Relaxed point defects in AgHg2InS4 (Cm)

Each is one defect in a periodic cell, named by the atoms that it adds and removes. Nearby atoms may have rearranged, and its site needn't be the most stable one. Unless it was free, the lattice is the bulk crystal's, which may come from another functional.

One S vacancy (Ag6Hg12In6S23), relaxed in r2SCAN+rVV10:
47
Lattice="4.3053 -6.1833 6.4203 4.3053 6.1833 6.4203 -23.7326 0 -12.9331" pbc="T T T"
Ag -19.338 -2.033 -6.638
Ag -19.338 2.033 -6.638
S -15.591 -2.022 -4.688
S -15.591 2.022 -4.688
Hg -17.1 -3.999 -3.824
Hg -9.594 -1.964 -3.794
Hg -17.026 0 -3.764
Hg -9.594 1.964 -3.794
Hg -17.1 3.999 -3.824
In -13.394 -2.081 -3.465
In -13.394 2.081 -3.465
S -13.184 -4.134 -1.987
S -13.318 0 -2.003
S -13.184 4.134 -1.987
S -9.805 -2.17 -1.296
S -9.805 2.17 -1.296
Hg -10.626 -4.62 -0.863
Hg -10.626 4.62 -0.863
Hg -11.011 0 -0.683
Ag -15.051 0 -0.107
Ag -7.631 -1.978 0.02
Ag -7.631 1.978 0.02
S -7.396 -4.253 1.179
S -7.396 4.253 1.179
S -7.205 0 1.503
S -11.407 0 1.89
S -3.927 -1.993 2.01
S -3.927 1.993 2.01
In -1.644 -2.078 3.027
In -9.166 0 2.97
In -1.644 2.078 3.027
Hg -5.251 0 3.266
S -1.533 -4.139 4.505
S -1.635 0 4.518
S -1.533 4.139 4.505
S 2.099 -2.101 5.193
S 2.099 2.101 5.193
Hg 0.778 0 5.583
Hg 0.745 -4.153 5.816
Hg 0.745 4.153 5.816
Ag -3.914 0 5.99
S 4.479 -4.091 7.808
S 4.574 0 7.799
S 4.479 4.091 7.808
S 0.527 0 8.256
In 2.751 0 9.425
S 6.425 0 11.647

P in place of one S atom (Ag6Hg12In6PS23, charge -1), relaxed in r2SCAN+rVV10:
48
Lattice="4.3053 -6.1833 6.4203 4.3053 6.1833 6.4203 -10.8167 -6.1833 6.3277" pbc="T T T"
In -1.584 -2.072 2.949
S -1.555 -4.14 4.427
S -1.537 -0.006 4.429
S -5.433 -4.149 5.146
S 2.063 -2.108 5.226
S 2.065 2.102 5.228
Hg 0.768 -0.003 5.629
Hg 0.712 -4.168 5.658
Ag -10.737 -6.18 6.377
Ag -3.247 -4.162 6.364
Ag -3.209 -0.012 6.372
S -2.996 -2.085 7.745
S -2.921 -6.19 7.784
S 4.581 -4.083 7.834
S 4.568 -0.005 7.782
S 4.576 4.08 7.827
P -7.055 -6.184 8.239
S 0.497 -4.132 8.287
S 0.491 0.001 8.259
Hg -8.342 -8.079 9.081
Hg -8.327 -4.28 9.082
Hg -0.888 -2.061 9.125
Hg -0.889 2.07 9.118
Hg -0.859 -6.177 9.214
In -4.817 -6.191 9.323
In -4.841 -2.063 9.341
In 2.725 -4.123 9.373
In 2.714 -0.004 9.353
S -4.742 -8.264 10.832
S -4.742 -4.114 10.83
S 2.749 -2.049 10.848
S -4.771 -0.006 10.805
S -1.129 -2.029 11.571
S -1.145 -6.181 11.664
S 6.457 -0.004 11.678
Hg -2.487 -8.285 12.077
Hg -2.488 -4.076 12.08
Hg 5.017 -2.024 12.074
Hg -2.569 0.007 12.226
Ag -6.512 -8.254 12.693
Ag -6.507 -4.121 12.694
Ag 1.057 -2.037 12.787
S 1.306 -4.116 14.163
S -2.763 -8.223 14.685
S -2.764 -4.138 14.687
S 4.798 -2.045 14.706
Hg -4.154 -6.179 15.528
In -0.537 -4.135 15.763

P in place of one S atom (Ag6Hg12In6PS23, charge +1), relaxed in r2SCAN+rVV10:
48
Lattice="4.3053 -6.1833 6.4203 4.3053 6.1833 6.4203 -10.8167 -6.1833 6.3277" pbc="T T T"
In -1.597 -2.054 2.956
S -1.544 -4.107 4.449
S -1.571 -0.002 4.464
S -5.509 -4.109 5.162
S 2.122 -2.073 5.247
S 2.123 2.07 5.248
Hg 0.748 -0.001 5.528
Hg 0.732 -4.116 5.715
Ag -3.324 -4.061 6.371
Ag -3.241 0.01 6.505
P -3.082 -6.18 7.515
S 4.555 -4.131 7.794
S -2.958 -2.099 7.779
S 4.575 -0.002 7.827
S 4.558 4.128 7.791
S 0.53 0 8.231
S -7.166 -6.181 8.274
S 0.473 -4.159 8.318
Hg -1.198 -6.173 9.035
Hg -8.467 -8.299 9.109
Hg -8.468 -4.059 9.109
Hg -0.725 -2.043 9.144
Hg -0.719 2.046 9.149
In -4.883 -6.19 9.268
In 2.707 -4.135 9.383
In -4.861 -2.075 9.359
In 2.728 -0.004 9.414
S -4.812 -8.236 10.809
S -4.813 -4.137 10.809
S -4.767 -0.003 10.802
S 2.764 -2.077 10.875
S -1.038 -6.189 11.552
S -1.202 -2.088 11.579
S 6.409 0.001 11.675
Hg -2.541 -8.155 12.011
Hg -2.54 -4.22 12.01
Hg 5.043 -2.066 12.141
Hg -2.522 -0.008 12.136
Ag -6.471 0.001 12.724
Ag -6.478 -8.233 12.769
Ag -6.478 -4.138 12.771
Ag 0.981 -2.113 12.792
S 1.352 -4.074 14.204
S -2.753 -8.231 14.634
S -2.751 -4.132 14.634
S 4.773 -2.017 14.742
Hg -4.126 -6.178 15.547
In -0.554 -4.12 15.779

P in place of one S atom (Ag6Hg12In6PS23, atomic moments summing to 0.8 μB), relaxed in r2SCAN+rVV10:
48
Lattice="4.3053 -6.1833 6.4203 4.3053 6.1833 6.4203 -10.8167 -6.1833 6.3277" pbc="T T T"
In -1.584 -2.066 2.948
S -1.557 -4.138 4.419
S -1.523 -0.004 4.424
S -5.429 -4.162 5.116
S 2.08 -2.118 5.212
S 2.08 2.105 5.214
Hg 0.713 -4.181 5.629
Hg 0.789 -0.008 5.623
Ag -10.744 -6.182 6.393
Ag -3.274 -4.181 6.376
Ag -3.212 -0.009 6.384
S -2.999 -2.093 7.722
S -2.903 -6.19 7.785
S 4.595 -4.088 7.816
S 4.569 -0.003 7.767
S 4.592 4.086 7.813
P -7.054 -6.187 8.22
S 0.485 -0.001 8.241
S 0.511 -4.139 8.26
Hg -8.305 -8.098 9.079
Hg -8.298 -4.269 9.08
Hg -0.869 -2.08 9.094
Hg -0.871 2.082 9.088
Hg -0.815 -6.18 9.211
In -4.816 -6.192 9.318
In -4.837 -2.067 9.338
In 2.697 -0.003 9.349
In 2.725 -4.125 9.372
S -4.746 -8.262 10.829
S -4.747 -4.117 10.828
S 2.747 -2.049 10.841
S -4.774 -0.007 10.796
S -1.125 -2.032 11.542
S 6.476 -0.007 11.648
S -1.138 -6.188 11.654
Hg 5.017 -2.017 12.048
Hg -2.472 -8.297 12.054
Hg -2.473 -4.08 12.058
Hg -2.564 -0.002 12.21
Ag -6.514 -8.256 12.718
Ag -6.513 -4.116 12.719
Ag 1.031 -2.017 12.798
S 1.302 -4.106 14.142
S -2.76 -8.237 14.663
S -2.762 -4.132 14.665
S 4.812 -2.045 14.68
Hg -4.122 -6.184 15.499
In -0.534 -4.132 15.761

Zn in place of one In atom (Ag6Hg12In5S24Zn, charge -1), relaxed in r2SCAN+rVV10:
48
Lattice="4.3053 -6.1833 6.4203 4.3053 6.1833 6.4203 -10.8167 -6.1833 6.3277" pbc="T T T"
In -1.583 -2.065 2.956
S -1.509 -0.003 4.439
S -1.553 -4.123 4.452
S -5.456 -4.102 5.22
S 2.126 -2.077 5.239
S 2.124 2.078 5.237
Hg 0.724 -4.117 5.684
Hg 0.774 0 5.667
Ag -3.236 -4.169 6.42
Ag -3.196 0.001 6.376
S -3.125 -6.191 7.849
S 4.59 -4.113 7.821
S -2.973 -2.064 7.762
S 4.574 -0.002 7.816
S 4.592 4.11 7.822
S -6.945 -6.181 8.306
S 0.482 -4.145 8.308
S 0.497 -0.002 8.297
Hg -8.37 -8.174 9.085
Hg -8.37 -4.184 9.083
Hg -1.036 -6.197 9.156
Hg -0.887 -2.071 9.181
Hg -0.882 2.069 9.179
In -4.836 -2.104 9.344
Zn -4.84 -6.187 9.356
In 2.72 -4.126 9.374
In 2.725 -0.003 9.39
S -4.803 -8.167 10.737
S -4.812 -4.199 10.737
S -4.768 -0.002 10.806
S 2.75 -2.065 10.871
S -1.114 -6.182 11.646
S -1.166 -2.085 11.64
S 6.417 0.002 11.668
Hg -2.586 -8.221 11.97
Hg -2.601 -4.155 11.966
Hg 5.03 -2.062 12.091
Hg -2.519 0.002 12.131
Ag -6.424 -8.245 12.701
Ag -6.431 -4.122 12.704
Ag -6.464 -0.003 12.745
Ag 1.053 -2.023 12.826
S 1.335 -4.12 14.185
S -2.754 -8.239 14.649
S -2.75 -4.118 14.646
S 4.793 -2.043 14.722
Hg -4.108 -6.173 15.523
In -0.527 -4.083 15.767

Zn in place of one In atom (Ag6Hg12In5S24Zn, charge +1), loosely relaxed in r2SCAN+rVV10:
48
Lattice="4.3053 -6.1833 6.4203 4.3053 6.1833 6.4203 -10.8167 -6.1833 6.3277" pbc="T T T"
In -1.678 -2.06 3.01
S -1.571 0.043 4.433
S -1.665 -4.171 4.465
S -5.462 -4.142 5.249
S 2.174 2.027 5.222
S 2.028 -2.109 5.26
Hg 0.632 -4.178 5.548
Hg 0.718 0.006 5.591
Ag 4.222 -2.215 6.402
Ag -3.289 -4.066 6.496
Ag 4.031 1.967 6.846
S -2.887 -1.802 7.487
S 4.708 -4.193 7.822
S 4.597 -0.17 7.812
S 4.464 4.15 7.818
S -7.104 -6.32 8.239
S 0.542 -4.076 8.237
S 0.525 0.016 8.242
S -3.318 -5.437 8.664
Hg -0.951 -2.022 9.046
Hg -8.571 -8.256 9.124
Hg -8.26 -4.148 9.098
In -4.711 -2.028 9.087
Hg -0.717 2.012 9.237
Zn -5.147 -6.709 9.252
In 2.805 -4.126 9.306
Hg -0.597 -5.999 9.395
In 2.729 -0.039 9.375
S -4.272 -4.347 10.184
S -4.911 -8.332 10.827
S 2.865 -2.096 10.842
S -4.784 -0.129 10.758
S -1.21 -2.042 11.508
S 6.427 0.017 11.66
S -1.105 -6.29 11.77
Hg -2.651 -8.3 11.887
Hg 5.142 -2.086 12.12
Hg -2.573 0.035 12.108
Hg -2.381 -4.166 12.169
Ag 0.999 -2.592 12.384
Ag -6.455 0.017 12.682
Ag 1.158 -5.678 12.835
S 1.339 -3.817 14.425
S -2.698 -8.28 14.581
S -2.851 -4.161 14.688
S 4.704 -1.988 14.732
Hg -4.109 -6.318 15.533
In -0.633 -4.205 15.802

Zn in place of one In atom (Ag6Hg12In5S24Zn, atomic moments summing to 0.8 μB), relaxed in r2SCAN+rVV10:
48
Lattice="4.3053 -6.1833 6.4203 4.3053 6.1833 6.4203 -10.8167 -6.1833 6.3277" pbc="T T T"
In -1.587 -2.049 2.963
S -1.59 -4.108 4.464
S -1.547 0.012 4.456
S -5.476 -4.094 5.185
S 2.137 -2.067 5.229
S 2.136 2.089 5.227
Hg 0.721 -4.108 5.602
Hg 0.775 0.01 5.585
Ag -10.78 -6.169 6.353
Ag -3.327 -4.142 6.476
S 4.595 -4.099 7.825
S -2.961 -2.056 7.772
S 4.574 0.014 7.822
S 4.595 4.129 7.828
S -3.102 -6.167 7.86
S -6.945 -6.167 8.279
S 0.5 -4.123 8.263
S 0.509 0.014 8.252
Hg -8.338 -8.171 9.079
Hg -0.933 -6.161 9.121
Hg -8.339 -4.158 9.077
Hg -0.798 -2.047 9.161
Hg -0.799 2.079 9.156
Zn -4.855 -6.168 9.348
In 2.719 -4.114 9.384
In -4.853 -2.09 9.352
In 2.717 0.01 9.397
S -4.825 -8.149 10.726
S -4.827 -4.189 10.733
S -4.784 0.012 10.802
S 2.718 -2.051 10.884
S -1.121 -6.175 11.612
S -1.173 -2.072 11.608
S 6.423 0.01 11.656
Hg -2.606 -8.206 11.931
Hg -2.608 -4.146 11.937
Hg 5.026 -2.056 12.032
Hg -2.54 0.01 12.115
Ag -6.423 -8.229 12.735
Ag -6.43 -4.105 12.74
Ag 1.032 -6.165 12.868
Ag 0.978 -2.002 12.894
S 1.344 -4.093 14.191
S -2.746 -8.225 14.612
S -2.749 -4.111 14.615
S 4.802 -2.028 14.687
Hg -4.08 -6.168 15.515
In -0.549 -4.073 15.771

Cu in place of one In atom (Ag6CuHg12In5S24, charge -2), relaxed in r2SCAN+rVV10:
48
Lattice="4.3053 -6.1833 6.4203 4.3053 6.1833 6.4203 -10.8167 -6.1833 6.3277" pbc="T T T"
In -1.585 -2.067 2.955
S -1.506 -0.003 4.443
S -1.552 -4.121 4.455
S -5.443 -4.108 5.227
S 2.132 -2.08 5.213
S 2.13 2.081 5.212
Hg 0.727 -4.108 5.697
Hg 0.792 0 5.661
Ag -3.223 -4.183 6.446
Ag -3.218 0 6.374
S 4.58 -4.102 7.819
S -2.983 -2.057 7.772
S 4.568 0 7.81
S 4.582 4.102 7.816
S -3.179 -6.19 7.863
S -6.877 -6.181 8.339
S 0.482 -4.144 8.314
S 0.501 -0.002 8.295
Hg -8.344 -8.121 9.042
Hg -8.343 -4.238 9.04
Hg -1.119 -6.198 9.145
Hg -0.9 -2.074 9.192
Hg -0.894 2.071 9.188
Cu -4.85 -6.203 9.369
In 2.717 -4.122 9.376
In -4.836 -2.136 9.382
In 2.727 -0.002 9.393
S -4.798 -8.126 10.712
S -4.808 -4.248 10.702
S -4.754 -0.003 10.81
S 2.753 -2.064 10.875
S -1.126 -6.18 11.643
S -1.153 -2.08 11.648
S 6.411 0.003 11.655
Hg -2.636 -4.138 11.949
Hg -2.614 -8.237 11.952
Hg 5.035 -2.07 12.104
Hg -2.537 0.001 12.205
Ag -6.399 -8.246 12.666
Ag -6.4 -4.121 12.664
Ag -6.462 0 12.739
Ag 1.064 -2.006 12.852
S 1.327 -4.127 14.194
S -2.745 -8.24 14.653
S -2.737 -4.114 14.651
S 4.793 -2.042 14.728
Hg -4.091 -6.172 15.503
In -0.525 -4.052 15.805

Cu in place of one In atom (Ag6CuHg12In5S24), loosely relaxed in r2SCAN+rVV10:
48
Lattice="4.3053 -6.1833 6.4203 4.3053 6.1833 6.4203 -10.8167 -6.1833 6.3277" pbc="T T T"
In -1.706 -2.036 3.001
S -1.565 0.042 4.442
S -1.653 -4.148 4.459
S 2.038 -2.098 5.217
S 2.156 2.05 5.184
S -5.42 -4.183 5.265
Hg 0.641 -4.151 5.585
Hg 0.737 0.01 5.602
Ag 4.225 -2.236 6.387
Ag -3.243 -4.084 6.519
Ag 4.021 1.927 6.791
S -2.862 -1.791 7.483
S 4.61 -0.182 7.818
S 4.418 4.128 7.79
S 4.696 -4.186 7.865
S 0.541 0.026 8.246
S -7.007 -6.363 8.269
S 0.528 -4.078 8.256
S -3.362 -5.471 8.646
Hg -8.578 -8.192 9.06
Hg -8.171 -4.255 9.056
In -4.666 -2.039 9.103
Hg -0.956 -2.016 9.077
Hg -0.737 2.014 9.249
Cu -5.084 -6.795 9.26
Hg -0.8 -5.999 9.32
In 2.779 -4.121 9.328
In 2.744 -0.019 9.377
S -4.261 -4.326 10.186
S -4.783 -0.114 10.74
S 2.85 -2.073 10.849
S -4.898 -8.316 10.855
S -1.227 -2.026 11.521
S 6.421 0.028 11.65
S -1.103 -6.31 11.754
Hg -2.659 -8.358 11.901
Hg -2.383 -4.19 12.135
Hg 5.14 -2.073 12.132
Hg -2.647 0.054 12.188
Ag 0.98 -2.529 12.424
Ag 1.123 -5.659 12.815
S 1.346 -3.823 14.416
S -2.665 -8.298 14.607
S -2.843 -4.151 14.67
S 4.681 -1.969 14.728
Hg -4.058 -6.317 15.517
In -0.638 -4.144 15.826
Ag -2.146 -6.143 19.108

Cu in place of one In atom (Ag6CuHg12In5S24, charge -1, atomic moments summing to 0.8 μB), relaxed in r2SCAN+rVV10:
48
Lattice="4.3053 -6.1833 6.4203 4.3053 6.1833 6.4203 -10.8167 -6.1833 6.3277" pbc="T T T"
In -1.584 -2.06 2.959
S -1.568 -4.122 4.459
S -1.507 -0.003 4.457
S -5.475 -4.119 5.207
S 2.151 -2.09 5.207
S 2.151 2.086 5.206
Hg 0.832 -0.002 5.618
Hg 0.736 -4.112 5.655
Ag -3.226 0.004 6.417
Ag -3.29 -4.17 6.458
S 4.577 -4.106 7.812
S -2.968 -2.079 7.77
S 4.563 -0.004 7.804
S 4.575 4.104 7.807
S -3.154 -6.184 7.86
S -6.87 -6.186 8.338
S 0.492 -4.143 8.291
S 0.51 -0.002 8.269
Hg -8.358 -8.126 9.035
Hg -8.351 -4.239 9.033
Hg -1.031 -6.183 9.131
Hg -0.829 -2.066 9.177
Hg -0.823 2.062 9.181
Cu -4.781 -6.198 9.364
In 2.723 -4.128 9.386
In -4.846 -2.138 9.37
In 2.731 -0.003 9.395
S -4.794 -8.122 10.705
S -4.796 -4.256 10.701
S -4.753 -0.005 10.792
S 2.737 -2.063 10.883
S -1.108 -6.189 11.628
S -1.17 -2.08 11.624
S 6.42 -0.001 11.653
Hg -2.616 -8.224 11.966
Hg -2.621 -4.156 11.96
Hg 5.043 -2.074 12.071
Hg -2.558 -0.008 12.22
Ag -6.372 -8.249 12.67
Ag -6.374 -4.125 12.672
Ag -6.447 0.002 12.734
Ag 1.007 -2.017 12.882
S 1.341 -4.106 14.196
S -2.746 -8.243 14.642
S -2.744 -4.12 14.639
S 4.794 -2.041 14.71
Hg -4.104 -6.175 15.503
In -0.541 -4.06 15.792

Sr in place of one In atom (Ag6Hg12In5S24Sr, charge -1), loosely relaxed in r2SCAN+rVV10:
48
Lattice="4.3053 -6.1833 6.4203 4.3053 6.1833 6.4203 -10.8167 -6.1833 6.3277" pbc="T T T"
In -1.555 -2.072 2.945
S -1.551 -4.1 4.418
S -1.54 -0.006 4.429
S -5.396 -4.153 5.235
S 2.059 -2.096 5.238
S 2.067 2.089 5.239
Hg 0.743 -0.001 5.65
Hg 0.652 -4.151 5.723
Ag 4.263 -2.083 6.421
Ag 4.274 2.058 6.425
Ag -3.234 -4.004 6.477
S -2.359 -6.186 7.171
S 4.583 -4.137 7.802
S -2.992 -1.959 7.811
S 4.538 -0.011 7.798
S 4.582 4.121 7.802
S -7.156 -6.185 8.175
S 0.518 -4.092 8.326
S 0.499 0.003 8.288
Hg -8.421 -8.181 9.105
Hg -8.42 -4.185 9.103
Sr -4.451 -6.177 9.152
Hg -0.95 -6.171 9.174
Hg -0.862 -2.05 9.184
Hg -0.848 2.068 9.186
In 2.75 -4.127 9.366
In -4.858 -2.003 9.382
In 2.712 -0.011 9.412
S 2.757 -2.098 10.841
S -4.809 -8.442 10.921
S -4.807 -3.916 10.921
S -4.826 0.001 10.863
S -1.275 -6.178 11.6
S -1.083 -2.027 11.654
S 6.379 0.002 11.667
Hg -2.577 -8.351 12.085
Hg -2.579 -4.005 12.091
Hg 4.97 -2.038 12.139
Hg -2.567 -0.002 12.065
Ag 0.979 -6.18 12.673
Ag 8.58 -0.01 12.849
Ag 1.081 -2.189 12.895
S 1.32 -4.226 14.241
S -2.769 -8.23 14.692
S -2.766 -4.134 14.694
S 4.825 -2.078 14.743
Hg -4.187 -6.18 15.525
In -0.55 -4.176 15.808

Sr in place of one In atom (Ag6Hg12In5S24Sr, charge +1), relaxed in r2SCAN+rVV10:
48
Lattice="4.3053 -6.1833 6.4203 4.3053 6.1833 6.4203 -10.8167 -6.1833 6.3277" pbc="T T T"
In -1.545 -2.061 3.106
S -1.54 -4.16 4.509
S -1.599 0.008 4.605
S -5.122 -4.247 5.006
S 2.272 -2.042 5.085
S 2.254 2.053 5.187
Hg 0.845 -4.165 5.296
Hg 0.776 -0.018 5.499
Ag 4.168 -2.432 6.736
Ag 4.186 2.299 6.875
Ag -3.814 -4.355 7.214
S -2.877 -2.152 7.671
S 4.628 -0.058 7.731
S -6.873 -6.123 7.939
S 4.626 4.392 8
S 4.715 -4.365 8.088
S 0.746 -4.131 8.091
S 0.651 0.016 8.134
S -4.819 -6.226 8.382
Hg -8.189 -8.375 8.833
Hg -0.655 -2.07 8.927
Hg -0.723 2.129 8.923
Hg -8.204 -3.705 9.032
Hg -0.298 -6.028 9.309
In -4.691 -2.058 9.335
In 2.794 0.002 9.384
In 2.801 -4.091 9.55
S -4.682 0.031 10.722
Sr -6.294 -6.157 10.911
S 2.749 -1.998 10.956
S -4.843 -8.651 11.15
S -4.906 -3.629 11.192
S -0.953 -2.192 11.406
S 6.588 -0.013 11.448
S -1.282 -6.3 11.491
Hg -2.307 -0.102 11.523
Hg -2.566 -4.159 11.63
Hg -2.466 -8.608 11.701
Hg 5.098 -2.003 11.905
Ag 0.843 -6.194 12.874
Ag 0.447 -1.861 13.492
S 1.399 -4.047 14.078
S -2.495 -8.157 14.425
S -2.536 -4.123 14.424
S 4.96 -1.988 14.591
Hg -3.905 -6.118 15.293
In -0.424 -4.077 15.739
Ag -2.073 -6.119 19.02

Sr in place of one In atom (Ag6Hg12In5S24Sr, atomic moments summing to 0.8 μB), loosely relaxed in r2SCAN+rVV10:
48
Lattice="4.3053 -6.1833 6.4203 4.3053 6.1833 6.4203 -10.8167 -6.1833 6.3277" pbc="T T T"
In -1.558 -2.066 2.959
S -1.527 -4.108 4.414
S -1.566 -0.009 4.451
S -5.402 -4.156 5.204
S 2.07 -2.089 5.228
S 2.076 2.076 5.228
Hg 0.734 -0.004 5.625
Hg 0.69 -4.155 5.708
Ag -3.241 -4.031 6.416
Ag 4.272 -6.187 6.458
Ag 4.238 -2.086 6.467
Ag 4.245 2.076 6.468
S -2.389 -6.183 7.212
S 4.593 -4.142 7.813
S -2.988 -2.013 7.79
S 4.545 -0.005 7.79
S 4.591 4.134 7.814
S -7.134 -6.185 8.161
S 0.529 -4.094 8.308
S 0.508 0.003 8.267
Hg -8.377 -8.182 9.099
Hg -8.375 -4.182 9.097
Sr -4.444 -6.182 9.226
Hg -0.891 -6.172 9.17
Hg -0.831 -2.043 9.156
Hg -0.82 2.056 9.164
In 2.749 -4.14 9.38
In -4.862 -2.014 9.386
In 2.714 -0.012 9.408
S 2.78 -2.093 10.836
S -4.827 -0.002 10.851
S -4.823 -8.466 10.953
S -4.819 -3.9 10.952
S -1.249 -6.182 11.595
S -1.086 -2.028 11.621
S 6.406 -0.004 11.65
Hg -2.572 -8.342 12.066
Hg -2.568 -4.018 12.07
Hg 5.002 -2.041 12.126
Hg -2.577 -0.005 12.053
Ag 0.97 -6.176 12.77
Ag 1.073 -2.155 12.839
S 1.322 -4.168 14.219
S -2.761 -8.232 14.673
S -2.759 -4.134 14.675
S 4.832 -2.08 14.727
Hg -4.158 -6.18 15.509
In -0.555 -4.172 15.809

Cr in place of one In atom (Ag6CrHg12In5S24, charge +3, atomic moments summing to 1.8 μB), loosely relaxed in r2SCAN+rVV10:
48
Lattice="4.3053 -6.1833 6.4203 4.3053 6.1833 6.4203 -10.8167 -6.1833 6.3277" pbc="T T T"
In -1.599 -2.072 2.979
S -1.516 -0.004 4.45
S -1.591 -4.13 4.479
S -5.468 -4.139 5.225
S 2.154 -2.069 5.259
S 2.151 2.059 5.264
Hg 0.712 -4.118 5.594
Hg 0.746 -0.006 5.682
Ag 4.214 -6.183 6.491
Ag -3.29 -4.254 6.511
Ag -3.179 0.007 6.457
Ag 4.337 2.047 6.472
S -2.956 -2.112 7.75
S 4.609 -4.127 7.794
S 4.62 -0.004 7.826
S 4.607 4.125 7.794
S -3.222 -6.176 8.09
S 0.499 -4.126 8.243
S 0.501 0.001 8.285
S -6.79 -6.184 8.39
Hg -8.405 -8.293 9.133
Hg -8.411 -4.052 9.142
Hg -0.813 -2.066 9.17
Hg -0.812 2.069 9.175
Hg -0.664 -6.17 9.256
In -4.874 -2.114 9.283
Cr -4.923 -6.181 9.428
In 2.71 -4.121 9.402
In 2.724 -0.007 9.402
S -4.821 -8.078 10.702
S -4.828 -4.284 10.707
S -4.89 0.002 10.761
S 2.714 -2.059 10.903
S -1.16 -2.065 11.641
S 6.406 -0.007 11.624
S -1.112 -6.191 11.675
Hg -2.555 -0.013 11.686
Hg -2.545 -8.238 11.889
Hg -2.55 -4.147 11.898
Hg 5.013 -2.073 12.031
Ag -6.476 -8.236 12.792
Ag 1.013 -1.918 12.937
S 1.35 -4.063 14.173
S -2.775 -8.276 14.58
S -2.781 -4.093 14.584
S 4.798 -2.053 14.673
Hg -3.98 -6.186 15.51
In -0.572 -4.069 15.7

Cr in place of one In atom (Ag6CrHg12In5S24, charge +1, atomic moments summing to 1.8 μB), loosely relaxed in r2SCAN+rVV10:
48
Lattice="4.3053 -6.1833 6.4203 4.3053 6.1833 6.4203 -10.8167 -6.1833 6.3277" pbc="T T T"
In -1.587 -2.064 2.948
S -1.487 -0.003 4.427
S -1.588 -4.127 4.459
S -5.488 -4.114 5.22
S 2.162 -2.075 5.256
S 2.157 2.079 5.255
Hg 0.715 -4.104 5.608
Hg 0.802 0.002 5.668
Ag 4.305 -6.182 6.418
Ag -3.29 -4.22 6.446
Ag -3.161 0.005 6.377
S -2.975 -2.092 7.741
S 4.59 -4.112 7.793
S 4.566 -0.006 7.796
S 4.594 4.11 7.786
S -3.228 -6.179 8.027
S 0.477 -4.116 8.269
S 0.486 0.001 8.288
S -6.83 -6.183 8.363
Hg -8.446 -8.2 9.107
Hg -8.444 -4.171 9.108
Hg -0.802 -6.181 9.164
Hg -0.87 -2.044 9.169
Hg -0.871 2.048 9.173
In -4.85 -2.075 9.299
In 2.716 -4.123 9.376
In 2.72 -0.004 9.383
Cr -4.871 -6.184 9.452
S -4.762 -8.12 10.684
S -4.772 -4.247 10.688
S -4.808 -0.002 10.806
S 2.709 -2.057 10.887
S -1.099 -6.19 11.627
S -1.188 -2.085 11.635
S 6.393 0.001 11.676
Hg 5.015 -2.075 12.028
Hg -2.53 -0.007 12.016
Hg -2.529 -8.205 12.063
Hg -2.534 -4.177 12.054
Ag -6.363 -8.246 12.672
Ag -6.373 -4.132 12.679
Ag 1.002 -1.957 12.873
S 1.333 -4.088 14.163
S -2.79 -8.251 14.672
S -2.787 -4.117 14.669
S 4.782 -2.066 14.689
Hg -4.156 -6.179 15.542
In -0.543 -4.116 15.72

Cr in place of one In atom (Ag6CrHg12In5S24, charge -1, atomic moments summing to 3.3 μB), loosely relaxed in r2SCAN+rVV10:
48
Lattice="4.3053 -6.1833 6.4203 4.3053 6.1833 6.4203 -10.8167 -6.1833 6.3277" pbc="T T T"
In -1.599 -2.061 2.938
S -1.557 -4.117 4.435
S -1.506 -0.012 4.441
S -5.482 -4.127 5.197
S 2.117 -2.079 5.202
S 2.154 2.064 5.217
Hg 0.718 -4.115 5.653
Hg 0.79 0.001 5.671
Ag -3.276 -4.111 6.363
Ag -3.209 0.037 6.376
S -2.966 -2.035 7.74
S 4.579 -4.144 7.846
S 4.568 -0.01 7.809
S 4.554 4.077 7.778
S -3.117 -6.077 7.859
S -6.931 -6.224 8.266
S 0.507 -4.114 8.29
S 0.494 0.013 8.29
Hg -8.422 -8.139 9.038
Hg -0.998 -6.149 9.129
Hg -8.353 -4.242 9.056
Hg -0.896 -2.061 9.171
Hg -0.91 2.072 9.165
In -4.814 -2.114 9.337
In 2.718 -4.121 9.406
In 2.719 -0.006 9.387
Cr -4.787 -6.246 9.467
S -4.687 -4.18 10.738
S -4.811 -8.284 10.841
S -4.808 -0.033 10.8
S 2.746 -2.053 10.896
S -1.113 -6.19 11.62
S -1.125 -2.028 11.627
S 6.399 -0.001 11.661
Hg -2.562 -8.222 12.012
Hg -2.498 -4.109 12.052
Hg 5.049 -2.088 12.084
Hg -2.599 0 12.131
Ag -6.371 -4.159 12.641
Ag -6.491 -0.007 12.744
Ag -6.492 -8.279 12.753
Ag 1.045 -1.937 12.883
S 1.297 -4.078 14.18
S -2.743 -8.265 14.669
S -2.768 -4.131 14.674
S 4.776 -2.041 14.71
Hg -4.11 -6.207 15.515
In -0.546 -4.118 15.787

Cr in place of one In atom (Ag6CrHg12In5S24, charge -2, atomic moments summing to 3.9 μB), loosely relaxed in r2SCAN+rVV10:
48
Lattice="4.3053 -6.1833 6.4203 4.3053 6.1833 6.4203 -10.8167 -6.1833 6.3277" pbc="T T T"
In -1.601 -2.071 2.975
S -1.572 -4.131 4.463
S -1.523 -0.008 4.452
S -5.444 -4.139 5.197
S 2.143 -2.08 5.197
S 2.146 2.07 5.195
Hg 0.718 -4.103 5.648
Hg 0.783 -0.005 5.648
Ag -3.255 -4.199 6.428
Ag -3.214 0.003 6.409
S 4.55 -4.102 7.799
S -3.001 -2.074 7.764
S 4.571 -0.003 7.817
S 4.547 4.098 7.801
S -3.127 -6.187 7.881
S -6.932 -6.181 8.304
S 0.491 -4.119 8.279
S 0.501 0.002 8.278
Hg -8.407 -8.145 9.022
Hg -8.405 -4.219 9.02
Hg -0.994 -6.171 9.096
Hg -0.891 -2.066 9.155
Hg -0.89 2.072 9.156
In 2.709 -4.131 9.394
In -4.828 -2.104 9.385
In 2.721 -0.009 9.402
Cr -4.861 -6.185 9.46
S -4.747 -8.21 10.784
S -4.75 -4.157 10.779
S -4.798 -0.004 10.817
S 2.745 -2.068 10.88
S -1.1 -6.175 11.604
S -1.131 -2.039 11.617
S 6.4 -0.002 11.653
Hg -2.519 -8.232 12.021
Hg -2.527 -4.118 12.028
Hg 5.034 -2.09 12.08
Hg -2.577 -0.001 12.149
Ag -6.429 -8.234 12.68
Ag -6.426 -4.138 12.683
Ag -6.496 -0.002 12.746
Ag 1.066 -1.987 12.842
S 1.305 -4.11 14.188
S -2.736 -8.247 14.669
S -2.738 -4.117 14.674
S 4.79 -2.056 14.705
Hg -4.096 -6.185 15.51
In -0.522 -4.085 15.812
